Relaxed point defects in InP (F-43m)

Each is one defect in a periodic cell, named by the atoms that it adds and removes. Nearby atoms may have rearranged, and its site needn't be the most stable one. Unless it was free, the lattice is the bulk crystal's, which may come from another functional.

S in place of one P atom (In64P63S, charge +1), relaxed in r2SCAN+rVV10:
128
Lattice="-11.7714 0 11.7714 0 11.7714 11.7714 -11.7714 11.7714 0" pbc="T T T"
In -2.946 5.889 2.946
In -5.878 8.821 2.949
In -0.06 3.007 2.999
In -8.771 11.718 2.996
P -4.414 4.407 4.409
P -7.357 7.35 4.413
P -10.314 10.299 4.416
P -13.242 13.225 4.413
In -2.945 2.949 5.89
In -5.88 5.884 5.886
In -0.006 5.89 5.89
In -14.716 8.833 5.885
In -8.82 8.824 5.889
In -2.943 8.823 5.885
In -11.77 11.773 5.906
In -5.88 11.764 5.891
In -8.825 14.718 5.909
P -7.359 4.409 7.354
P -10.305 7.357 7.356
P -4.413 7.354 7.358
P -13.247 10.298 7.358
P -7.358 10.3 7.362
P -16.185 13.238 7.357
P -10.297 13.243 7.363
P -13.24 16.182 7.362
In -5.88 2.949 8.824
In -14.719 5.893 8.824
In -8.823 5.891 8.822
In -2.945 5.887 8.83
In -17.658 8.832 8.827
In -11.77 8.836 8.828
In -5.883 8.825 8.829
In -0.006 8.824 8.824
In -14.71 11.776 8.831
In -8.827 11.771 8.836
In -2.947 11.764 8.821
In -11.771 14.716 8.835
In -5.891 14.715 8.83
In -8.831 17.657 8.834
P -10.32 4.415 10.297
P -13.248 7.363 10.293
P -7.361 7.358 10.304
P -16.184 10.299 10.295
P -10.301 10.302 10.301
P -4.417 10.302 10.303
P -19.129 13.226 10.3
P -13.24 13.241 10.302
P -7.359 13.245 10.301
P -16.184 16.18 10.306
P -10.298 16.183 10.302
P -13.24 19.124 10.304
In -8.771 3.007 11.714
In -0.057 11.719 11.716
In -11.773 5.914 11.766
In -5.881 5.893 11.767
In -14.712 8.836 11.771
In -8.828 8.838 11.77
In -2.949 8.824 11.766
In -17.635 11.774 11.772
In -11.769 11.776 11.773
In -5.896 11.771 11.77
In -14.706 14.715 11.772
In -8.832 14.714 11.773
In -2.968 14.717 11.766
In -11.772 17.65 11.771
In -5.892 17.656 11.771
In -8.829 20.58 11.773
P -13.245 4.416 13.218
P -16.183 7.354 13.234
P -10.3 7.363 13.241
P -19.123 10.295 13.227
P -13.24 10.301 13.24
P -7.361 10.301 13.245
S -22.07 13.238 13.245
P -16.178 13.242 13.247
P -10.3 13.242 13.243
P -4.422 13.243 13.24
P -13.24 16.183 13.245
P -7.359 16.183 13.241
P -10.3 19.121 13.245
P -19.126 16.188 13.264
P -16.186 19.128 13.252
P -13.245 22.07 13.26
In -8.827 5.914 14.716
In -11.772 8.838 14.714
In -5.889 8.837 14.713
In -14.704 11.77 14.716
In -8.832 11.776 14.712
In -2.966 11.775 14.713
In -17.633 14.717 14.717
In -11.769 14.713 14.712
In -5.894 14.715 14.714
In -8.828 17.65 14.716
In -14.709 17.656 14.713
In -11.771 20.582 14.714
P -13.237 7.356 16.18
P -16.181 10.3 16.183
P -10.299 10.301 16.183
P -13.24 13.244 16.185
P -7.36 13.241 16.184
P -19.126 13.259 16.188
P -22.05 16.186 16.187
P -16.182 16.193 16.191
P -10.302 16.183 16.185
P -19.125 19.136 16.191
P -13.247 19.129 16.19
P -16.189 22.071 16.19
In -11.772 11.771 17.649
In -8.828 14.716 17.65
In -8.831 8.837 17.656
In -5.891 11.777 17.654
In -14.711 14.715 17.652
In -17.656 17.664 17.658
In -11.77 17.657 17.651
P -13.239 10.299 19.124
P -16.185 13.248 19.128
P -10.302 13.243 19.122
P -19.124 16.194 19.132
P -13.249 16.194 19.123
P -22.066 19.127 19.128
P -16.187 19.134 19.127
P -19.125 22.07 19.127
In -8.83 11.774 20.579
In -11.776 14.718 20.574
P -13.245 13.26 22.067
P -16.19 16.192 22.064
P -19.125 19.128 22.068
P -22.055 22.07 22.072

S in place of one P atom (In27P26S, charge +1), relaxed in HSE06:
54
Lattice="-8.8286 0 8.8286 0 8.8286 8.8286 -8.8286 8.8286 0" pbc="T T T"
In -2.933 5.874 2.939
In -0.05 2.998 2.987
In -5.819 8.766 2.987
P -4.405 4.395 4.403
P -7.36 7.346 4.408
P -10.289 10.273 4.403
In -5.866 5.876 5.875
In -0.001 5.874 5.876
In -8.816 8.826 5.891
In -2.935 8.805 5.876
In -11.761 11.767 5.877
In -5.878 11.762 5.894
P -7.367 4.403 7.344
P -10.295 7.348 7.345
P -13.237 10.275 7.349
P -4.409 7.345 7.351
P -7.345 10.288 7.352
P -10.29 13.227 7.353
In -5.822 2.997 8.765
In -8.82 5.897 8.816
In -2.936 5.878 8.814
In -11.748 8.828 8.823
In -5.879 8.822 8.82
In -0.049 8.769 8.764
In -8.818 11.76 8.819
In -2.956 11.761 8.814
In -5.884 14.691 8.823
P -10.296 4.403 10.265
P -13.231 7.341 10.273
P -7.349 7.349 10.288
S -16.175 10.275 10.295
P -10.287 10.291 10.295
P -4.411 10.29 10.289
P -13.231 13.233 10.313
P -7.351 13.225 10.293
P -10.291 16.173 10.307
In -5.881 5.898 11.76
In -8.818 8.821 11.759
In -2.95 8.827 11.756
In -11.747 11.761 11.763
In -5.88 11.761 11.761
In -8.815 14.695 11.76
P -10.287 7.344 13.231
P -13.232 10.303 13.238
P -7.352 10.289 13.229
P -16.158 13.23 13.236
P -10.294 13.239 13.234
P -13.234 16.178 13.234
In -5.884 8.826 14.69
In -8.822 11.764 14.684
In -11.766 14.714 14.702
P -10.294 10.305 16.171
P -13.233 13.239 16.174
P -16.165 16.172 16.177

S in place of one P atom (In27P26S, charge -1), loosely relaxed in HSE06:
54
Lattice="-8.8286 0 8.8286 0 8.8286 8.8286 -8.8286 8.8286 0" pbc="T T T"
In -5.887 2.951 2.945
In -11.782 8.854 2.992
In -6.331 9.261 3.041
In -8.411 11.348 3.091
P -4.392 4.429 4.379
P -7.425 7.385 4.415
P -10.311 10.29 4.458
In -2.923 2.954 5.843
In -0.026 5.846 5.834
In -5.884 5.933 5.804
In -11.773 5.89 5.947
In -14.735 8.815 5.931
In -8.905 8.798 5.951
P -7.382 4.47 7.293
P -4.435 7.376 7.335
P -13.165 10.288 7.289
P -7.367 10.317 7.344
P -10.324 13.253 7.358
P -10.314 7.319 7.469
In -5.767 3.066 8.614
In -0.084 8.718 8.638
In -2.956 5.924 8.822
In -5.901 8.86 8.823
In -8.838 11.786 8.825
In -11.677 2.971 8.919
In -8.85 5.805 8.918
In -14.656 5.963 8.914
In -11.868 8.778 8.91
S -15.61 9.756 9.407
P -7.359 7.36 10.299
P -10.32 10.297 10.286
P -4.404 10.302 10.307
P -13.264 13.262 10.293
P -7.357 13.252 10.299
P -10.304 16.219 10.308
P -10.072 4.195 10.475
P -13.322 7.431 10.492
In -11.719 5.826 11.659
In -5.901 5.912 11.802
In -8.849 8.832 11.767
In -11.78 11.781 11.757
In -8.839 14.714 11.769
P -10.32 7.326 13.205
P -13.273 10.349 13.23
P -7.352 10.283 13.242
P -10.326 13.256 13.247
P -16.165 13.259 13.264
P -13.233 16.176 13.274
In -11.812 8.822 14.634
In -8.835 11.766 14.688
In -14.674 11.85 14.76
P -10.35 10.303 16.134
P -16.193 16.062 16.13
P -13.201 13.244 16.291

S in place of one P atom (In27P26S, charge -3), loosely relaxed in HSE06:
54
Lattice="-8.8286 0 8.8286 0 8.8286 8.8286 -8.8286 8.8286 0" pbc="T T T"
In -8.663 11.203 2.762
In -6.38 9.438 3.061
P -4.388 4.429 4.376
P -7.376 7.374 4.386
P -10.33 10.224 4.428
In -2.852 2.976 5.79
In -5.895 5.911 5.821
In -8.879 8.761 5.91
P -13.082 10.277 7.207
P -7.355 4.418 7.334
P -4.408 7.35 7.337
P -7.373 10.289 7.335
P -10.267 13.261 7.328
P -10.322 7.305 7.423
In -5.671 3.029 8.616
In -11.738 2.99 8.837
In -5.887 8.838 8.817
In -8.827 11.782 8.828
In -11.726 14.74 8.825
In -8.864 5.81 8.889
In -14.723 6.047 8.852
In -11.879 8.763 8.901
In -8.921 0.581 9.296
S -15.17 9.614 9.326
P -7.357 7.336 10.295
P -10.307 10.277 10.286
P -4.403 10.288 10.307
P -13.225 13.254 10.3
P -7.356 13.271 10.295
P -10.29 16.201 10.305
P -10.189 4.273 10.411
P -13.322 7.421 10.48
In -11.744 5.871 11.646
In -8.847 8.807 11.789
In -11.774 11.748 11.787
In -5.893 11.78 11.764
In -14.784 14.646 11.811
In -8.859 14.719 11.786
In -11.813 17.586 11.811
P -16.302 13.117 13.142
P -10.284 7.278 13.231
P -13.227 10.311 13.283
P -7.341 10.274 13.253
P -10.318 13.241 13.262
P -13.312 16.134 13.272
In -11.73 8.809 14.661
In -8.849 11.743 14.713
In -14.729 11.831 14.683
In -17.53 14.717 14.707
In -11.813 14.694 14.757
In -14.778 17.601 14.829
P -10.338 10.298 16.166
P -13.3 13.255 16.248
P -16.352 16.266 16.292

S in place of one P atom (In27P26S, charge -2, atomic moments summing to 0.5 μB), relaxed in HSE06:
54
Lattice="-8.8286 0 8.8286 0 8.8286 8.8286 -8.8286 8.8286 0" pbc="T T T"
In -8.565 11.187 2.765
In -5.887 2.956 2.947
In -11.816 8.806 3.009
In -6.281 9.259 2.999
P -4.388 4.436 4.384
P -7.401 7.38 4.409
P -10.308 10.264 4.419
In -2.865 2.97 5.799
In -5.879 5.932 5.822
In -11.804 5.874 5.932
In -8.902 8.79 5.925
In -14.762 8.794 5.974
P -13.106 10.291 7.227
P -7.357 4.451 7.323
P -4.41 7.373 7.344
P -7.373 10.298 7.34
P -10.288 13.259 7.34
P -10.322 7.308 7.434
In -5.681 3.071 8.609
In -2.905 5.93 8.822
In -5.895 8.851 8.826
In -8.833 11.781 8.825
In -11.731 2.995 8.872
In -8.862 5.814 8.901
In -14.707 6.003 8.867
In -11.868 8.777 8.892
In -8.861 0.23 8.998
S -15.25 9.646 9.305
P -7.358 7.345 10.298
P -10.311 10.284 10.286
P -4.406 10.297 10.312
P -13.223 13.272 10.301
P -7.358 13.258 10.299
P -10.302 16.208 10.342
P -10.155 4.246 10.427
P -13.312 7.41 10.466
In -11.731 5.854 11.662
In -8.844 8.819 11.78
In -11.774 11.758 11.774
In -14.78 14.663 11.809
In -8.843 14.706 11.79
P -16.284 13.125 13.146
P -10.299 7.308 13.224
P -13.255 10.325 13.255
P -7.346 10.282 13.252
P -10.323 13.242 13.262
P -13.3 16.14 13.273
In -11.755 8.829 14.663
In -14.733 11.839 14.695
In -8.83 11.763 14.709
In -17.596 14.679 14.667
P -10.331 10.321 16.171
P -13.278 13.246 16.248
P -16.305 16.183 16.222

Ru in place of one In atom (In26P27Ru, charge -1), loosely relaxed in r2SCAN+rVV10:
54
Lattice="-8.8286 0 8.8286 0 8.8286 8.8286 -8.8286 8.8286 0" pbc="T T T"
In -2.918 5.832 2.921
In -8.836 5.978 2.893
In -11.701 8.822 2.878
In -8.778 11.693 2.923
In -5.839 8.825 2.995
P -4.412 4.392 4.416
P -7.331 7.339 4.444
P -10.293 10.286 4.429
In -5.904 5.831 5.913
In -8.816 8.821 5.895
In -11.766 11.773 5.895
P -4.43 7.345 7.336
P -7.374 4.335 7.374
P -10.292 7.34 7.367
P -13.235 10.286 7.365
P -7.357 10.311 7.362
P -10.301 13.263 7.354
Ru -8.831 0.182 8.825
In -8.829 5.847 8.828
In -14.771 5.979 8.823
In -2.876 5.988 8.838
In -11.766 8.821 8.84
In -5.891 8.822 8.817
In -8.827 11.803 8.83
In -14.746 11.688 8.88
P -10.06 16.403 10.087
P -10.281 4.335 10.285
P -13.218 7.342 10.326
P -7.366 7.342 10.29
P -16.23 10.037 10.269
P -10.299 10.312 10.297
P -4.418 10.286 10.293
P -13.236 13.267 10.274
P -7.352 13.261 10.309
In -8.841 8.824 11.762
In -11.773 11.804 11.764
In -5.889 11.77 11.763
In -14.707 14.72 11.776
P -10.32 7.345 13.221
P -13.243 10.344 13.243
P -7.363 10.288 13.232
P -10.29 13.27 13.227
P -13.243 16.22 13.242
P -16.204 13.267 13.253
In -11.813 8.836 14.667
In -8.883 11.706 14.722
In -14.717 11.804 14.717
In -11.781 14.719 14.707
In -8.818 5.985 14.773
In -5.956 8.822 14.779
P -10.262 10.081 16.21
P -13.255 13.269 16.204
P -16.404 16.401 16.418
In -11.752 11.701 17.602

Ru in place of one In atom (In26P27Ru, charge +1), relaxed in r2SCAN+rVV10:
54
Lattice="-8.8286 0 8.8286 0 8.8286 8.8286 -8.8286 8.8286 0" pbc="T T T"
In -2.917 2.91 0.037
In -5.891 5.893 0.026
In -2.932 0.017 2.935
In -5.882 2.948 2.948
In -0.03 2.917 2.92
In -8.806 5.893 2.937
In -5.903 8.809 2.924
In -2.95 5.884 2.951
P -4.413 4.407 4.416
P -7.36 7.356 4.423
P -10.297 10.286 4.425
In -5.892 0.017 5.898
In -8.794 2.909 5.913
In -2.945 2.951 5.882
In -11.762 5.871 5.895
In -5.88 5.884 5.877
In -0.019 5.897 5.898
In -8.829 8.823 5.899
In -2.922 8.804 5.908
In -5.888 11.759 5.893
P -7.357 4.418 7.359
P -10.297 7.344 7.359
P -4.424 7.353 7.363
P -13.229 10.286 7.36
P -7.357 10.289 7.361
P -10.293 13.228 7.364
In -5.907 2.918 8.796
In -8.828 5.891 8.83
In -2.931 5.897 8.805
In -11.756 8.823 8.828
In -5.899 8.821 8.832
In -8.827 11.757 8.83
Ru -8.823 17.605 8.833
P -16.344 10.137 10.138
P -10.167 16.31 10.171
P -10.298 4.417 10.301
P -7.356 7.342 10.303
P -13.23 7.356 10.298
P -10.295 10.29 10.301
P -4.425 10.282 10.304
P -13.243 13.221 10.298
P -7.359 13.227 10.298
In -8.827 8.821 11.76
In -11.763 11.759 11.769
In -14.72 14.7 11.766
P -10.294 7.353 13.238
P -13.239 10.298 13.246
P -7.354 10.281 13.235
P -16.187 13.22 13.243
P -13.24 16.163 13.246
P -10.293 13.218 13.252
P -13.233 13.218 16.193
P -16.31 16.31 16.322
P -10.136 10.131 16.353

Ru in place of one In atom (In26P27Ru, charge -3, atomic moments summing to 1.3 μB), loosely relaxed in r2SCAN+rVV10:
54
Lattice="-8.8286 0 8.8286 0 8.8286 8.8286 -8.8286 8.8286 0" pbc="T T T"
P -4.412 4.41 4.416
P -7.351 7.345 4.406
P -10.308 10.288 4.412
In -5.904 5.877 5.905
In -8.821 8.824 5.874
In -11.762 11.777 5.899
P -7.36 4.352 7.357
P -10.295 7.341 7.365
P -4.4 7.346 7.352
P -13.251 10.29 7.352
P -7.353 10.307 7.358
P -10.3 13.276 7.357
Ru -8.837 0.125 8.822
In -8.828 5.837 8.828
In -11.788 8.825 8.836
In -5.868 8.826 8.823
In -8.826 11.809 8.831
In -14.762 11.687 8.903
In -11.694 14.805 8.903
P -10.096 16.392 10.109
P -16.291 10.111 10.202
P -10.292 4.352 10.302
P -13.252 7.345 10.309
P -7.361 7.342 10.294
P -10.301 10.307 10.303
P -4.401 10.29 10.307
P -13.243 13.25 10.277
P -7.354 13.279 10.304
In -14.738 8.887 11.749
In -17.58 11.686 11.738
In -8.905 14.805 11.7
In -11.703 17.587 11.706
In -11.75 5.876 11.753
In -8.834 8.827 11.786
In -11.792 11.797 11.788
In -5.895 11.777 11.757
In -14.706 14.695 11.779
P -13.242 10.299 13.243
P -7.346 10.29 13.25
P -16.201 13.251 13.247
P -10.288 13.255 13.237
P -13.245 16.187 13.243
P -10.3 7.345 13.255
In -11.745 8.888 14.736
In -8.906 11.698 14.74
In -14.693 11.796 14.699
In -11.782 14.695 14.706
In -17.58 14.805 14.792
In -14.783 17.588 14.783
P -13.245 13.251 16.206
P -10.201 10.137 16.274
P -16.379 16.393 16.39
In -11.73 11.697 17.58
In -14.787 14.804 17.584

Ru in place of one In atom (In26P27Ru, charge -2, atomic moments summing to 0.7 μB), loosely relaxed in r2SCAN+rVV10:
54
Lattice="-8.8286 0 8.8286 0 8.8286 8.8286 -8.8286 8.8286 0" pbc="T T T"
P -4.408 4.391 4.413
P -7.338 7.333 4.415
P -10.278 10.291 4.403
In -5.891 5.858 5.903
In -8.81 8.818 5.874
In -11.771 11.748 5.885
P -4.397 7.34 7.342
P -10.301 13.23 7.343
P -7.363 4.361 7.362
P -10.292 7.349 7.36
P -13.258 10.287 7.369
P -7.343 10.3 7.351
Ru -8.83 0.119 8.82
In -8.825 5.855 8.825
In -11.783 8.817 8.838
In -5.864 8.821 8.813
In -8.823 11.783 8.826
In -14.759 11.712 8.899
In -11.688 14.779 8.853
P -10.04 16.338 10.071
P -16.273 10.101 10.221
P -10.282 4.36 10.292
P -13.247 7.337 10.312
P -7.356 7.351 10.289
P -10.303 10.299 10.301
P -4.384 10.288 10.282
P -7.342 13.229 10.311
P -13.233 13.265 10.281
In -17.576 11.718 11.735
In -8.851 14.768 11.71
In -11.66 17.622 11.673
In -11.754 5.86 11.752
In -8.836 8.821 11.777
In -14.721 8.861 11.768
In -5.875 11.746 11.765
In -11.785 11.792 11.776
In -14.692 14.725 11.779
P -10.304 7.335 13.241
P -13.238 10.305 13.239
P -16.181 13.266 13.247
P -10.298 13.265 13.228
P -13.238 16.244 13.24
P -7.367 10.293 13.251
In -11.755 8.866 14.71
In -8.902 11.728 14.736
In -14.694 11.792 14.7
In -11.785 14.723 14.696
In -17.621 14.774 14.776
In -14.816 17.622 14.807
P -13.245 13.265 16.191
P -10.211 10.128 16.25
P -16.421 16.339 16.425
In -11.724 11.723 17.577
In -14.781 14.772 17.626

Ru in place of one In atom (In26P27Ru, atomic moments summing to 0.7 μB), loosely relaxed in r2SCAN+rVV10:
54
Lattice="-8.8286 0 8.8286 0 8.8286 8.8286 -8.8286 8.8286 0" pbc="T T T"
In -2.902 0.015 2.903
In -5.884 2.948 2.936
In -8.815 5.936 2.917
In -2.93 5.858 2.934
In -8.815 11.718 2.918
P -4.409 4.399 4.413
P -7.339 7.351 4.43
P -10.29 10.287 4.427
In -5.918 0.014 5.915
In -2.936 2.95 5.887
In -11.768 5.887 5.881
In -5.886 5.859 5.891
In -8.817 8.821 5.897
P -4.422 7.356 7.343
P -7.361 4.376 7.358
P -10.289 7.342 7.361
P -13.225 10.285 7.359
P -7.355 10.306 7.359
P -10.291 13.25 7.355
Ru -8.823 0.043 8.827
In -14.735 5.936 8.835
In -8.825 5.865 8.824
In -2.905 5.943 8.814
In -11.755 8.821 8.833
In -5.894 8.823 8.819
In -14.736 11.718 8.831
In -2.917 11.722 8.808
In -8.824 11.785 8.828
P -10.121 16.342 10.139
P -16.276 10.093 10.204
P -10.287 4.375 10.29
P -7.359 7.343 10.29
P -13.22 7.351 10.312
P -10.293 10.304 10.295
P -4.42 10.288 10.29
P -13.237 13.246 10.28
P -7.351 13.251 10.299
In -5.882 5.885 11.765
In -14.697 8.826 11.783
In -8.831 8.823 11.755
In -11.765 11.786 11.762
P -10.306 7.354 13.226
P -13.237 10.325 13.239
P -7.358 10.289 13.227
P -16.192 13.245 13.242
P -10.289 13.25 13.234
P -13.238 16.195 13.237
In -8.83 5.941 14.74
In -11.774 8.834 14.701
In -8.841 11.726 14.724
In -14.713 11.784 14.715
P -13.24 13.247 16.193
P -10.197 10.114 16.272
P -16.338 16.343 16.354

Ru in place of one In atom (In26P27Ru, atomic moments summing to 0.7 μB), relaxed in HSE06:
54
Lattice="-8.8286 0 8.8286 0 8.8286 8.8286 -8.8286 8.8286 0" pbc="T T T"
In -2.9 0.014 2.902
In -5.883 2.945 2.936
In -8.816 5.937 2.911
In -2.927 5.858 2.932
In -8.811 11.717 2.914
In -5.869 8.822 2.953
P -4.408 4.401 4.412
P -7.34 7.349 4.428
P -10.289 10.289 4.422
In -5.92 0.015 5.918
In -5.888 5.859 5.894
In -8.818 8.822 5.893
In -11.764 11.775 5.886
P -4.42 7.353 7.344
P -7.362 4.374 7.36
P -10.292 7.342 7.359
P -13.228 10.288 7.359
P -7.352 10.304 7.356
P -10.293 13.25 7.355
Ru -8.823 0.05 8.825
In -14.741 5.938 8.835
In -8.825 5.864 8.825
In -2.9 5.944 8.816
In -11.758 8.822 8.832
In -5.89 8.823 8.821
In -14.74 11.715 8.835
In -8.823 11.784 8.826
P -10.124 16.342 10.143
P -16.266 10.095 10.216
P -10.287 4.372 10.289
P -13.222 7.348 10.31
P -7.357 7.342 10.292
P -10.293 10.305 10.296
P -4.415 10.291 10.291
P -13.235 13.247 10.275
P -7.351 13.249 10.3
In -8.83 8.823 11.759
In -11.766 11.787 11.764
In -14.708 14.711 11.767
P -10.304 7.351 13.228
P -13.239 10.319 13.239
P -7.358 10.291 13.231
P -16.197 13.248 13.244
P -10.283 13.25 13.233
P -13.239 16.201 13.239
In -8.83 5.942 14.745
In -11.775 8.831 14.7
In -8.844 11.723 14.73
In -14.712 11.787 14.713
In -11.77 14.712 14.708
P -13.243 13.25 16.198
P -10.212 10.118 16.259
P -16.336 16.342 16.351
In -11.742 11.72 17.633

Ru in place of one In atom (In26P27Ru, charge -1), relaxed in HSE06:
54
Lattice="-8.8286 0 8.8286 0 8.8286 8.8286 -8.8286 8.8286 0" pbc="T T T"
In -2.918 5.832 2.923
In -8.841 5.982 2.883
In -8.774 11.689 2.916
In -5.837 8.818 2.997
P -4.412 4.388 4.416
P -7.336 7.334 4.443
P -10.291 10.288 4.424
In -5.903 5.832 5.914
In -8.817 8.82 5.894
In -11.763 11.77 5.897
P -4.43 7.342 7.342
P -7.373 4.334 7.371
P -10.292 7.336 7.366
P -13.238 10.287 7.366
P -7.356 10.313 7.36
P -10.3 13.264 7.354
Ru -8.832 0.203 8.828
In -8.829 5.842 8.828
In -14.78 5.984 8.817
In -2.87 5.988 8.841
In -11.767 8.819 8.84
In -5.89 8.822 8.819
In -8.826 11.804 8.831
In -14.75 11.686 8.883
P -10.066 16.405 10.086
P -10.284 4.334 10.287
P -13.22 7.336 10.322
P -7.364 7.338 10.292
P -16.213 10.04 10.282
P -10.3 10.313 10.298
P -4.414 10.288 10.291
P -13.235 13.267 10.268
P -7.351 13.264 10.308
In -11.698 17.651 11.702
In -8.839 8.823 11.763
In -11.772 11.81 11.767
In -5.892 11.767 11.761
In -14.704 14.715 11.779
P -10.314 7.34 13.223
P -13.243 10.343 13.242
P -7.364 10.29 13.238
P -10.281 13.273 13.229
P -13.244 16.226 13.241
P -16.212 13.268 13.252
In -11.817 8.828 14.664
In -8.889 11.702 14.729
In -14.716 11.81 14.716
In -11.785 14.717 14.704
In -8.813 5.988 14.782
In -14.788 17.651 14.785
P -10.279 10.079 16.194
P -13.255 13.271 16.211
P -16.405 16.407 16.417
In -11.746 11.697 17.596

Ru in place of one In atom (In26P27Ru, charge -2, atomic moments summing to 0.7 μB), relaxed in HSE06:
54
Lattice="-8.8286 0 8.8286 0 8.8286 8.8286 -8.8286 8.8286 0" pbc="T T T"
P -4.407 4.39 4.412
P -7.34 7.331 4.408
P -10.279 10.29 4.397
In -5.89 5.863 5.902
In -8.811 8.817 5.87
In -11.769 11.743 5.885
P -4.391 7.337 7.346
P -7.343 10.299 7.35
P -10.303 13.232 7.344
P -7.359 4.364 7.361
P -10.295 7.347 7.358
P -13.262 10.288 7.368
Ru -8.834 0.129 8.817
In -8.824 5.857 8.825
In -11.788 8.816 8.837
In -5.861 8.82 8.814
In -8.823 11.784 8.826
In -14.763 11.71 8.903
In -11.683 14.779 8.861
P -10.042 16.337 10.073
P -16.265 10.11 10.229
P -10.285 4.364 10.292
P -13.251 7.334 10.31
P -7.351 7.349 10.293
P -10.304 10.298 10.301
P -4.382 10.288 10.284
P -7.34 13.231 10.31
P -13.233 13.263 10.278
In -17.575 11.716 11.729
In -8.857 14.769 11.703
In -11.657 17.615 11.668
In -11.753 5.864 11.753
In -8.835 8.82 11.78
In -14.723 8.863 11.765
In -5.877 11.742 11.766
In -11.784 11.795 11.778
In -14.689 14.72 11.783
P -10.301 7.334 13.247
P -13.238 10.304 13.24
P -16.188 13.264 13.246
P -10.292 13.266 13.231
P -13.239 16.248 13.24
P -7.364 10.29 13.257
In -11.754 8.866 14.713
In -8.9 11.727 14.74
In -14.693 11.795 14.7
In -11.789 14.72 14.693
In -17.616 14.774 14.782
In -14.819 17.615 14.814
P -10.222 10.141 16.237
P -13.244 13.265 16.197
P -16.421 16.336 16.422
In -11.721 11.721 17.575
In -14.786 14.775 17.619

Ru in place of one In atom (In26P27Ru, charge -3), relaxed in HSE06:
54
Lattice="-8.8286 0 8.8286 0 8.8286 8.8286 -8.8286 8.8286 0" pbc="T T T"
P -4.415 4.401 4.414
P -7.357 7.331 4.382
P -10.276 10.308 4.377
In -5.892 5.895 5.898
In -8.817 8.823 5.851
In -11.783 11.732 5.883
P -7.342 10.29 7.348
P -10.313 13.216 7.343
P -7.361 4.392 7.361
P -4.368 7.338 7.354
P -10.305 7.368 7.357
P -13.294 10.303 7.381
Ru -8.819 0.069 8.835
In -8.828 5.879 8.829
In -11.816 8.822 8.84
In -5.84 8.824 8.816
In -8.829 11.772 8.828
In -14.79 11.742 8.936
In -11.679 14.755 8.886
P -10.038 16.309 10.059
P -16.322 10.146 10.186
P -10.293 4.392 10.3
P -13.29 7.336 10.302
P -7.35 7.37 10.302
P -10.314 10.29 10.31
P -4.361 10.305 10.277
P -7.346 13.219 10.312
P -13.24 13.268 10.301
In -11.637 17.606 11.649
In -14.776 8.906 11.725
In -17.549 11.75 11.715
In -8.888 14.746 11.692
In -11.767 5.896 11.756
In -8.84 8.825 11.806
In -5.878 11.734 11.771
In -11.801 11.786 11.797
In -14.683 14.736 11.795
P -13.241 10.279 13.244
P -16.168 13.269 13.246
P -10.311 13.264 13.242
P -13.24 16.279 13.245
P -10.302 7.333 13.274
P -7.381 10.309 13.282
In -14.682 11.787 14.691
In -11.8 14.729 14.691
In -11.707 8.912 14.763
In -8.941 11.745 14.78
In -17.603 14.745 14.789
In -14.849 17.605 14.836
P -13.242 13.264 16.189
P -10.153 10.134 16.316
P -16.449 16.306 16.423
In -11.69 11.74 17.546
In -14.809 14.754 17.594

Ta in place of one In atom (In26P27Ta, charge +2), loosely relaxed in r2SCAN+rVV10:
54
Lattice="-8.8286 0 8.8286 0 8.8286 8.8286 -8.8286 8.8286 0" pbc="T T T"
In -5.856 5.865 0.044
In -2.966 2.971 0.058
In -5.884 2.957 2.948
In -2.966 0.055 2.967
In -0.054 2.972 2.963
In -8.786 5.863 2.973
In -2.954 5.889 2.954
In -5.863 8.8 2.964
P -4.412 4.407 4.416
P -7.359 7.364 4.428
P -10.291 10.292 4.432
In -5.859 0.056 5.86
In -8.777 2.969 5.866
In -2.943 2.955 5.883
In -11.762 5.904 5.895
In -5.876 5.887 5.873
In -0.044 5.866 5.856
In -8.825 8.829 5.906
In -2.968 8.796 5.863
In -5.902 11.772 5.9
P -7.361 4.434 7.361
P -10.297 7.358 7.36
P -4.43 7.363 7.361
P -13.223 10.292 7.364
P -7.358 10.297 7.36
P -10.289 13.228 7.366
In -5.864 2.972 8.771
In -8.828 5.91 8.829
In -2.971 5.865 8.781
In -11.75 8.83 8.83
In -5.906 8.83 8.827
In -8.827 11.753 8.829
Ta -8.823 17.609 8.837
P -16.282 10.225 10.197
P -10.254 16.244 10.248
P -10.296 4.435 10.297
P -13.227 7.364 10.298
P -7.359 7.359 10.299
P -10.297 10.298 10.298
P -4.432 10.292 10.297
P -13.248 13.238 10.31
P -7.363 13.228 10.293
In -5.895 5.902 11.761
In -8.831 8.83 11.751
In -11.758 11.771 11.754
P -10.296 7.365 13.23
P -13.242 10.332 13.244
P -7.363 10.292 13.227
P -16.174 13.238 13.237
P -13.241 16.179 13.242
P -10.315 13.236 13.251
P -13.235 13.237 16.174
P -16.234 16.248 16.236
P -10.194 10.211 16.299

Ta in place of one In atom (In26P27Ta, atomic moments summing to 1.3 μB), relaxed in r2SCAN+rVV10:
54
Lattice="-8.8286 0 8.8286 0 8.8286 8.8286 -8.8286 8.8286 0" pbc="T T T"
In -2.936 2.943 0.008
In -5.887 5.887 0.005
In -2.933 0.001 2.933
In -5.882 2.946 2.948
In -0.005 2.943 2.936
In -8.825 5.886 2.942
P -4.412 4.417 4.415
P -7.356 7.358 4.417
P -10.299 10.299 4.415
In -5.894 0.001 5.895
In -8.823 2.944 5.893
In -2.946 2.946 5.881
In -11.771 5.894 5.887
In -5.885 5.893 5.884
In -0.003 5.889 5.888
In -8.829 8.835 5.885
In -5.892 11.777 5.891
P -7.356 4.423 7.357
P -10.298 7.36 7.358
P -4.416 7.358 7.358
P -13.24 10.298 7.357
P -7.356 10.297 7.359
P -10.299 13.234 7.356
In -5.892 2.942 8.82
In -8.829 5.895 8.828
In -2.94 5.888 8.823
In -11.771 8.835 8.828
In -5.885 8.834 8.831
In -8.829 11.773 8.829
Ta -8.825 17.632 8.831
P -16.245 10.246 10.238
P -10.246 16.227 10.247
P -10.3 4.422 10.302
P -13.239 7.359 10.301
P -7.358 7.359 10.3
P -10.298 10.298 10.301
P -4.415 10.299 10.302
P -13.246 13.24 10.3
P -7.355 13.233 10.303
In -11.772 5.893 11.773
In -5.886 5.894 11.77
In -14.716 8.833 11.77
In -8.828 8.835 11.773
In -11.768 11.778 11.765
P -10.3 7.359 13.243
P -13.242 10.316 13.243
P -7.356 10.3 13.244
P -16.184 13.24 13.24
P -10.303 13.239 13.247
P -13.241 16.192 13.244
In -11.77 8.833 14.717
P -10.238 10.244 16.249
P -13.239 13.239 16.185
P -16.236 16.228 16.241
